Relaxed structures: Cu9In4 with Au on 7 of 36 Cu sites and Al on 3 of 16 In sites

The cell and atoms relaxed within their starting symmetry. The learned potential PET-MAD chose the sites of any additives.

The crystal (Al3Au7Cu29In13), relaxed in r2SCAN:
{"group": "Cm", "cell": {"a": 13.118, "b": 12.946, "c": 9.197, "beta": 90.76}, "sites": [["Al", "2a", 0.2251, 0, 0.4377], ["Al", "4b", 0.1639, 0.3687, 0.1947], ["Au", "2a", 0.0275, 0, 0.3843], ["Au", "2a", 0.1712, 0, 0.1576], ["Au", "2a", 0.3189, 0.5, 0.1694], ["Au", "4b", 0.1774, 0.1389, 0.6377], ["Au", "4b", 0.4949, 0.3382, 0.849], ["Cu", "2a", 0.0023, 0.5, 0.8363], ["Cu", "2a", 0.0079, 0.5, 0.1557], ["Cu", "2a", 0.1049, 0.5, 0.3967], ["Cu", "2a", 0.1578, 0.5, 0.9819], ["Cu", "2a", 0.1698, 0.5, 0.669], ["Cu", "2a", 0.3401, 0, 0.6589], ["Cu", "2a", 0.3449, 0, 0.972], ["Cu", "2a", 0.4128, 0, 0.3964], ["Cu", "2a", 0.4928, 0.5, 0.6606], ["Cu", "4b", 0.0057, 0.4025, 0.5948], ["Cu", "4b", 0.0084, 0.3329, 0.3257], ["Cu", "4b", 0.0118, 0.3363, 0.0257], ["Cu", "4b", 0.1593, 0.1843, 0.326], ["Cu", "4b", 0.1625, 0.1976, 0.0379], ["Cu", "4b", 0.1723, 0.3312, 0.4944], ["Cu", "4b", 0.3065, 0.3214, 0.0096], ["Cu", "4b", 0.3186, 0.3453, 0.667], ["Cu", "4b", 0.3236, 0.3175, 0.325], ["Cu", "4b", 0.3376, 0.1688, 0.4875], ["In", "2a", 0.1465, 0, 0.8654], ["In", "2a", 0.3143, 0.5, 0.4727], ["In", "2a", 0.3461, 0.5, 0.8608], ["In", "4b", 0.1409, 0.3247, 0.8059], ["In", "4b", 0.3363, 0.1388, 0.1828], ["In", "4b", 0.361, 0.1702, 0.8118], ["In", "4b", 0.4879, 0.3546, 0.158], ["In", "4b", 0.49, 0.3055, 0.5287]]}
